Relaxed structures from a DFT study of an adlayer of atomic Si on Mo/Si-terminated tetragonal MoSi2(110)

They can include metastable forms and reference structures, such as a clean host or a free molecule. Learned potentials proposed many of the starting structures, and made any amorphous part.

A slab (Mo28Si76), relaxed in rev-vdW-DF2 with the first 42 atoms held:
104
Lattice="12.0174 0 0 -6.0044 10.4182 0 0 0 22.5" pbc="T T F"
Si 10.746 0.245 6
Mo 8.155 0.744 6
Si 5.564 1.243 6
Si 3.021 1.733 6
Mo 0.43 2.232 6
Si 9.857 2.732 6
Si 7.314 3.222 6
Mo 4.723 3.721 6
Si 2.132 4.22 6
Si -0.411 4.71 6
Mo -3.002 5.209 6
Si 6.424 5.708 6
Si 3.881 6.198 6
Mo 1.29 6.697 6
Si -1.301 7.197 6
Si -3.844 7.686 6
Mo 5.583 8.186 6
Si 2.992 8.685 6
Si 0.449 9.175 6
Mo -2.142 9.674 6
Si -4.733 10.173 6
Mo 0 0 8.274
Si 9.426 0.499 8.274
Si 6.884 0.989 8.274
Mo 4.293 1.488 8.274
Si 1.702 1.988 8.274
Si -0.841 2.477 8.274
Mo 8.585 2.977 8.274
Si 5.994 3.476 8.274
Si 3.451 3.966 8.274
Mo 0.86 4.465 8.274
Si -1.731 4.964 8.274
Si 7.744 5.454 8.274
Mo 5.153 5.953 8.274
Si 2.562 6.452 8.274
Si 0.019 6.942 8.274
Mo -2.572 7.441 8.274
Si 6.854 7.941 8.274
Si 4.312 8.431 8.274
Mo 1.721 8.93 8.274
Si -0.871 9.429 8.274
Si -3.413 9.919 8.274
Si 10.735 0.236 10.516
Mo 8.162 0.744 10.533
Si 5.565 1.234 10.546
Si 3.024 1.728 10.539
Mo 0.434 2.249 10.521
Si 9.867 2.736 10.527
Si 7.312 3.234 10.536
Mo 4.714 3.72 10.545
Si -0.405 4.713 10.546
Mo 9.007 5.205 10.541
Si -1.305 7.195 10.548
Mo 5.566 8.158 10.52
Mo -2.139 9.688 10.536
Si -4.731 10.152 10.515
Si 2.134 4.216 10.592
Si 6.407 5.712 10.559
Si 3.878 6.192 10.585
Mo 1.282 6.699 10.567
Si -3.862 7.695 10.57
Si 2.999 8.689 10.553
Si 0.458 9.183 10.555
Si 1.701 1.936 12.743
Mo 8.608 2.973 12.745
Si 5.939 3.383 12.703
Si 7.739 5.639 12.735
Mo -2.535 7.431 12.747
Mo 6.01 10.397 12.651
Si 9.481 0.525 12.804
Si 6.897 1.022 12.81
Mo 4.305 1.476 12.838
Si -0.867 2.43 12.774
Si -1.725 4.959 12.8
Si 2.571 6.483 12.815
Si 0.004 7.009 12.809
Si 4.361 8.413 12.811
Mo 1.717 8.988 12.85
Si -0.85 9.423 12.809
Si -3.455 9.853 12.774
Mo 0.869 4.421 12.868
Mo 5.117 5.933 12.873
Si 3.429 3.938 13.003
Si 6.912 7.944 13.172
Si 7.04 4.261 14.535
Si 2.991 0.558 15.039
Si 0.67 0.891 15.006
Si -0.008 3.11 15.048
Si 0.159 6.062 15.003
Si -2.226 8.716 15.046
Si 5.86 1.399 15.148
Si 8.2 1.832 15.096
Si 9.636 3.688 15.105
Si -2.267 6.11 15.138
Si 3.589 6.123 15.063
Si 5.345 9.44 15.076
Si 3.001 9.94 15.063
Si 0.08 9.444 15.152
Si 1.942 4.408 15.309
Si 1.839 7.862 15.266
Si 3.928 2.664 15.369
Si 6.959 7.756 15.591
Si 5.753 5.779 15.718
Si -3.079 7.517 16.931

A slab (Mo28Si77), relaxed in rev-vdW-DF2 with the first 42 atoms held:
105
Lattice="12.0174 0 0 -6.0044 10.4182 0 0 0 22.5" pbc="T T F"
Si 10.746 0.245 6
Mo 8.155 0.744 6
Si 5.564 1.243 6
Si 3.021 1.733 6
Mo 0.43 2.232 6
Si 9.857 2.732 6
Si 7.314 3.222 6
Mo 4.723 3.721 6
Si 2.132 4.22 6
Si -0.411 4.71 6
Mo -3.002 5.209 6
Si 6.424 5.708 6
Si 3.881 6.198 6
Mo 1.29 6.697 6
Si -1.301 7.197 6
Si -3.844 7.686 6
Mo 5.583 8.186 6
Si 2.992 8.685 6
Si 0.449 9.175 6
Mo -2.142 9.674 6
Si -4.733 10.173 6
Mo 0 0 8.274
Si 9.426 0.499 8.274
Si 6.884 0.989 8.274
Mo 4.293 1.488 8.274
Si 1.702 1.988 8.274
Si -0.841 2.477 8.274
Mo 8.585 2.977 8.274
Si 5.994 3.476 8.274
Si 3.451 3.966 8.274
Mo 0.86 4.465 8.274
Si -1.731 4.964 8.274
Si 7.744 5.454 8.274
Mo 5.153 5.953 8.274
Si 2.562 6.452 8.274
Si 0.019 6.942 8.274
Mo -2.572 7.441 8.274
Si 6.854 7.941 8.274
Si 4.312 8.431 8.274
Mo 1.721 8.93 8.274
Si -0.871 9.429 8.274
Si -3.413 9.919 8.274
Si 10.732 0.246 10.518
Si 3.018 1.724 10.535
Mo 0.444 2.252 10.534
Si 7.339 3.224 10.519
Mo 4.729 3.723 10.547
Si 2.124 4.213 10.505
Si 3.888 6.206 10.505
Mo 1.284 6.695 10.547
Si -1.326 7.194 10.52
Mo 5.569 8.166 10.533
Si 2.995 8.694 10.534
Si -4.72 10.171 10.518
Mo 8.153 0.75 10.576
Si 5.568 1.233 10.555
Si 9.858 2.738 10.555
Si -0.413 4.699 10.568
Mo -3.002 5.209 10.568
Si 6.426 5.719 10.567
Si -3.845 7.68 10.555
Si 0.445 9.185 10.554
Mo -2.14 9.668 10.576
Si 6.052 3.489 12.711
Si 3.422 3.913 12.684
Si 2.589 6.506 12.686
Si -0.038 6.928 12.714
Mo -6.005 10.417 12.656
Si 9.461 0.469 12.842
Mo 4.305 1.526 12.825
Si -0.85 2.451 12.776
Mo 0.895 4.433 12.847
Mo 5.117 5.983 12.845
Si 6.863 7.964 12.776
Mo 1.709 8.894 12.822
Si -3.449 9.949 12.844
Si 6.876 0.999 12.867
Si 1.719 1.942 12.867
Mo 8.611 3.022 12.869
Si -1.682 4.96 12.88
Si 7.695 5.458 12.879
Mo -2.598 7.395 12.87
Si 4.293 8.473 12.866
Si -0.863 9.42 12.866
Si 4.91 3.642 14.81
Si 3.004 5.206 14.835
Si 1.099 6.773 14.815
Si 0.028 1.183 14.937
Si 5.978 9.23 14.936
Si 10.236 2.862 15.034
Si -4.225 7.554 15.037
Si 5.526 1.058 15.1
Si 0.486 9.369 15.095
Si 9.364 0.564 15.227
Si 7.587 2.095 15.204
Si 1.456 3.153 15.185
Si 8.236 4.285 15.239
Si -0.274 4.736 15.247
Si 6.286 5.681 15.245
Si -2.227 6.13 15.24
Si 4.551 7.257 15.182
Si -1.565 8.316 15.203
Si -3.345 9.841 15.228
Si 3.346 1.704 15.443
Si 2.658 8.702 15.448

A slab (Mo28Si77), relaxed in rev-vdW-DF2 with the first 42 atoms held:
105
Lattice="12.0174 0 0 -6.0044 10.4182 0 0 0 22.5" pbc="T T F"
Si 10.746 0.245 6
Mo 8.155 0.744 6
Si 5.564 1.243 6
Si 3.021 1.733 6
Mo 0.43 2.232 6
Si 9.857 2.732 6
Si 7.314 3.222 6
Mo 4.723 3.721 6
Si 2.132 4.22 6
Si -0.411 4.71 6
Mo -3.002 5.209 6
Si 6.424 5.708 6
Si 3.881 6.198 6
Mo 1.29 6.697 6
Si -1.301 7.197 6
Si -3.844 7.686 6
Mo 5.583 8.186 6
Si 2.992 8.685 6
Si 0.449 9.175 6
Mo -2.142 9.674 6
Si -4.733 10.173 6
Mo 0 0 8.274
Si 9.426 0.499 8.274
Si 6.884 0.989 8.274
Mo 4.293 1.488 8.274
Si 1.702 1.988 8.274
Si -0.841 2.477 8.274
Mo 8.585 2.977 8.274
Si 5.994 3.476 8.274
Si 3.451 3.966 8.274
Mo 0.86 4.465 8.274
Si -1.731 4.964 8.274
Si 7.744 5.454 8.274
Mo 5.153 5.953 8.274
Si 2.562 6.452 8.274
Si 0.019 6.942 8.274
Mo -2.572 7.441 8.274
Si 6.854 7.941 8.274
Si 4.312 8.431 8.274
Mo 1.721 8.93 8.274
Si -0.871 9.429 8.274
Si -3.413 9.919 8.274
Si 10.729 0.233 10.504
Si 3.034 1.732 10.549
Mo 0.447 2.245 10.533
Si 9.843 2.736 10.532
Si -0.399 4.69 10.542
Si 3.9 6.2 10.521
Mo 1.296 6.688 10.546
Si -1.32 7.206 10.485
Mo 5.574 8.169 10.54
Si 2.99 8.679 10.527
Si 0.446 9.189 10.53
Si -4.723 10.176 10.509
Mo 8.156 0.747 10.563
Si 5.568 1.239 10.576
Si 7.318 3.221 10.566
Mo 4.728 3.729 10.593
Si 2.139 4.208 10.552
Mo 9.006 5.205 10.57
Si 6.412 5.718 10.572
Si -3.856 7.688 10.553
Mo -2.14 9.673 10.558
Mo 0.003 0.009 12.671
Si -0.836 2.355 12.664
Si -1.709 5.069 12.715
Si 2.617 6.415 12.729
Si -0.042 6.934 12.658
Si 9.434 0.439 12.818
Si 1.731 1.944 12.849
Si 3.429 3.936 12.819
Mo -2.587 7.421 12.818
Si 6.875 7.987 12.828
Si 4.282 8.5 12.797
Mo 1.683 8.862 12.78
Si -0.841 9.407 12.839
Si -3.461 9.936 12.782
Si 6.884 0.968 12.881
Mo 4.308 1.435 12.852
Mo 8.595 2.971 12.875
Si 6 3.451 12.856
Mo 0.866 4.48 12.857
Si 7.68 5.454 12.885
Mo 5.128 6.064 12.942
Si -1.42 3.552 14.563
Si 1.233 6.699 14.678
Si -0.171 1.265 15.003
Si 4.942 4.098 14.964
Si -5.443 9.478 15.047
Si 5.71 1.062 15.091
Si 1.458 3.004 15.062
Si 8.296 4.485 15.15
Si -3.956 7.611 15.054
Si -1.601 8.474 15.089
Si 2.884 9.204 15.103
Si -3.06 10.318 15.137
Si 9.501 1.022 15.227
Si -1.991 6.18 15.205
Si 4.828 7.802 15.18
Si 0.585 9.282 15.173
Si 3.46 5.938 15.262
Si 6.374 5.919 15.348
Si 3.645 2.13 15.448
Si 7.627 2.341 15.356
Si 0.122 4.896 15.76

A slab (Mo28Si77), relaxed in rev-vdW-DF2 with the first 42 atoms held:
105
Lattice="12.0174 0 0 -6.0044 10.4182 0 0 0 22.5" pbc="T T F"
Si 10.746 0.245 6
Mo 8.155 0.744 6
Si 5.564 1.243 6
Si 3.021 1.733 6
Mo 0.43 2.232 6
Si 9.857 2.732 6
Si 7.314 3.222 6
Mo 4.723 3.721 6
Si 2.132 4.22 6
Si -0.411 4.71 6
Mo -3.002 5.209 6
Si 6.424 5.708 6
Si 3.881 6.198 6
Mo 1.29 6.697 6
Si -1.301 7.197 6
Si -3.844 7.686 6
Mo 5.583 8.186 6
Si 2.992 8.685 6
Si 0.449 9.175 6
Mo -2.142 9.674 6
Si -4.733 10.173 6
Mo 0 0 8.274
Si 9.426 0.499 8.274
Si 6.884 0.989 8.274
Mo 4.293 1.488 8.274
Si 1.702 1.988 8.274
Si -0.841 2.477 8.274
Mo 8.585 2.977 8.274
Si 5.994 3.476 8.274
Si 3.451 3.966 8.274
Mo 0.86 4.465 8.274
Si -1.731 4.964 8.274
Si 7.744 5.454 8.274
Mo 5.153 5.953 8.274
Si 2.562 6.452 8.274
Si 0.019 6.942 8.274
Mo -2.572 7.441 8.274
Si 6.854 7.941 8.274
Si 4.312 8.431 8.274
Mo 1.721 8.93 8.274
Si -0.871 9.429 8.274
Si -3.413 9.919 8.274
Si 10.743 0.238 10.511
Si 5.57 1.228 10.548
Si 3.023 1.73 10.515
Mo 0.443 2.249 10.524
Si 7.332 3.224 10.499
Mo 4.713 3.728 10.537
Si 2.123 4.218 10.527
Si 3.872 6.21 10.534
Si -1.304 7.185 10.55
Mo 5.569 8.178 10.527
Si 2.981 8.695 10.55
Mo -2.141 9.664 10.549
Si -4.711 10.168 10.508
Mo 8.153 0.749 10.553
Si 9.866 2.736 10.559
Si -0.403 4.698 10.574
Mo -2.996 5.21 10.566
Si 6.419 5.727 10.559
Mo 1.285 6.69 10.587
Si -3.844 7.681 10.551
Si 0.448 9.181 10.579
Si 1.736 1.917 12.745
Si 6.04 3.484 12.661
Mo -5.991 10.409 12.661
Si 9.479 0.503 12.776
Mo 4.324 1.513 12.77
Si -0.849 2.431 12.818
Mo 8.593 2.996 12.809
Si 3.42 3.974 12.769
Si 7.689 5.452 12.841
Mo 5.137 5.963 12.807
Si 2.59 6.49 12.814
Si 0.014 6.961 12.847
Mo -2.598 7.412 12.838
Si 6.865 7.954 12.81
Si 4.303 8.482 12.814
Si -3.437 9.903 12.804
Si 6.848 1.02 12.882
Mo 0.902 4.355 12.916
Si -1.674 4.951 12.883
Mo 1.703 8.998 12.864
Si -0.892 9.43 12.854
Si 4.847 3.762 14.746
Si 1.121 6.276 14.944
Si 3.026 0.784 14.969
Si -0.544 0.95 15.042
Si 9.981 2.788 15.037
Si -4.134 7.505 15.03
Si 6.139 9.168 14.972
Si 9.04 0.115 15.125
Si 1.304 2.503 15.144
Si 8.11 4.331 15.129
Si 4.532 7.415 15.063
Si 0.315 9.466 15.1
Si 5.336 1.279 15.245
Si 7.606 2.033 15.152
Si -2.128 6.01 15.18
Si -1.744 8.319 15.2
Si -0.312 4.426 15.299
Si 2.581 4.413 15.282
Si 6.163 5.742 15.3
Si 2.322 8.275 15.45
Si -3.533 9.404 16.496

A slab (Mo28Si77), relaxed in rev-vdW-DF2 with the first 42 atoms held:
105
Lattice="12.0174 0 0 -6.0044 10.4182 0 0 0 22.5" pbc="T T F"
Si 10.746 0.245 6
Mo 8.155 0.744 6
Si 5.564 1.243 6
Si 3.021 1.733 6
Mo 0.43 2.232 6
Si 9.857 2.732 6
Si 7.314 3.222 6
Mo 4.723 3.721 6
Si 2.132 4.22 6
Si -0.411 4.71 6
Mo -3.002 5.209 6
Si 6.424 5.708 6
Si 3.881 6.198 6
Mo 1.29 6.697 6
Si -1.301 7.197 6
Si -3.844 7.686 6
Mo 5.583 8.186 6
Si 2.992 8.685 6
Si 0.449 9.175 6
Mo -2.142 9.674 6
Si -4.733 10.173 6
Mo 0 0 8.274
Si 9.426 0.499 8.274
Si 6.884 0.989 8.274
Mo 4.293 1.488 8.274
Si 1.702 1.988 8.274
Si -0.841 2.477 8.274
Mo 8.585 2.977 8.274
Si 5.994 3.476 8.274
Si 3.451 3.966 8.274
Mo 0.86 4.465 8.274
Si -1.731 4.964 8.274
Si 7.744 5.454 8.274
Mo 5.153 5.953 8.274
Si 2.562 6.452 8.274
Si 0.019 6.942 8.274
Mo -2.572 7.441 8.274
Si 6.854 7.941 8.274
Si 4.312 8.431 8.274
Mo 1.721 8.93 8.274
Si -0.871 9.429 8.274
Si -3.413 9.919 8.274
Si 10.729 0.233 10.505
Si 3.034 1.731 10.549
Mo 0.447 2.244 10.533
Si 9.843 2.735 10.532
Si -0.399 4.689 10.541
Si 3.9 6.199 10.521
Mo 1.296 6.688 10.546
Si -1.32 7.206 10.485
Mo 5.574 8.169 10.54
Si 2.99 8.679 10.527
Si 0.446 9.189 10.53
Si -4.723 10.176 10.509
Mo 8.155 0.747 10.563
Si 5.568 1.239 10.577
Si 7.318 3.221 10.566
Mo 4.728 3.729 10.593
Si 2.138 4.208 10.552
Mo 9.006 5.205 10.57
Si 6.412 5.718 10.572
Si -3.856 7.688 10.552
Mo -2.14 9.673 10.558
Mo 0.003 0.009 12.671
Si -0.837 2.354 12.663
Si -1.71 5.068 12.715
Si 2.617 6.415 12.727
Si -0.042 6.934 12.658
Si 9.435 0.439 12.821
Si 1.73 1.944 12.85
Si 3.429 3.935 12.819
Mo -2.587 7.42 12.818
Si 6.875 7.985 12.828
Si 4.282 8.499 12.797
Mo 1.684 8.862 12.78
Si -0.84 9.406 12.84
Si -3.461 9.935 12.781
Si 6.884 0.968 12.882
Mo 4.307 1.434 12.852
Mo 8.595 2.971 12.874
Si 6 3.45 12.856
Mo 0.866 4.48 12.857
Si 7.68 5.454 12.885
Mo 5.128 6.064 12.942
Si -1.419 3.551 14.563
Si 1.235 6.699 14.677
Si -0.169 1.266 15.003
Si 4.943 4.098 14.963
Si -5.443 9.479 15.046
Si 5.708 1.062 15.092
Si 1.459 3.007 15.061
Si -3.954 7.614 15.056
Si -1.6 8.474 15.09
Si 2.886 9.207 15.103
Si -3.058 10.32 15.135
Si 9.502 1.025 15.233
Si 8.295 4.484 15.151
Si -1.992 6.179 15.207
Si 4.828 7.804 15.182
Si 0.586 9.283 15.171
Si 3.461 5.938 15.26
Si 6.375 5.921 15.346
Si 7.626 2.341 15.353
Si 3.645 2.132 15.454
Si 0.122 4.897 15.76
